Relaxed crystal structures

ZnO (P42/mnm), relaxed in r2SCAN+rVV10:
{"group": "P4_2/mnm", "cell": {"a": 5.485, "c": 3.25}, "sites": [["Zn", "4f", 0.1823, 0.1823, 0], ["O", "4g", 0.183, 0.817, 0]]}

Ga2O3 (Cmc21), relaxed in r2SCAN+rVV10:
{"group": "Cmc2_1", "cell": {"a": 9.937, "b": 5.609, "c": 5.04}, "sites": [["Ga", "8b", 0.1622, 0.1689, 0.3], ["O", "8b", 0.2099, 0.1267, 0.6518], ["O", "4a", 0, 0.2517, 0.1911]]}

GaO (Pnnm), relaxed in r2SCAN+rVV10:
{"group": "Pnnm", "cell": {"a": 4.361, "b": 8.305, "c": 3.063}, "sites": [["Ga", "4g", 0.114, 0.1326, 0], ["O", "4g", 0.8433, 0.3129, 0]]}

GaO (Pnnm), relaxed in r2SCAN+rVV10:
{"group": "Pnnm", "cell": {"a": 4.818, "b": 8.047, "c": 3.079}, "sites": [["Ga", "4g", 0.9903, 0.1499, 0], ["O", "4g", 0.6273, 0.2409, 0]]}

GaO (Pnma), relaxed in r2SCAN+rVV10:
{"group": "Pnma", "cell": {"a": 6.9, "b": 3.112, "c": 9.054}, "sites": [["Ga", "4c", 0.9352, 0.25, 0.1904], ["Ga", "4c", 0.289, 0.75, 0.0147], ["O", "4c", 0.0941, 0.75, 0.1785], ["O", "4c", 0.4086, 0.25, 0.0989]]}

GaO (Pbca), relaxed in r2SCAN+rVV10:
{"group": "Pbca", "cell": {"a": 4.972, "b": 8.353, "c": 5.436}, "sites": [["Ga", "8c", 0.0432, 0.1349, 0.0674], ["O", "8c", 0.0962, 0.6943, 0.1214]]}

ZnGa2O2 (Pnnm), relaxed in r2SCAN+rVV10:
{"group": "Pnnm", "cell": {"a": 4.299, "b": 11.007, "c": 2.999}, "sites": [["Zn", "2a", 0, 0, 0], ["Ga", "4g", 0.3727, 0.1595, 0], ["O", "4g", 0.1377, 0.3114, 0]]}

GaO (P42/m), relaxed in r2SCAN+rVV10:
{"group": "P4_2/m", "cell": {"a": 6.553, "c": 3.067}, "sites": [["Ga", "4j", 0.029, 0.3181, 0], ["O", "4j", 0.2139, 0.8405, 0]]}
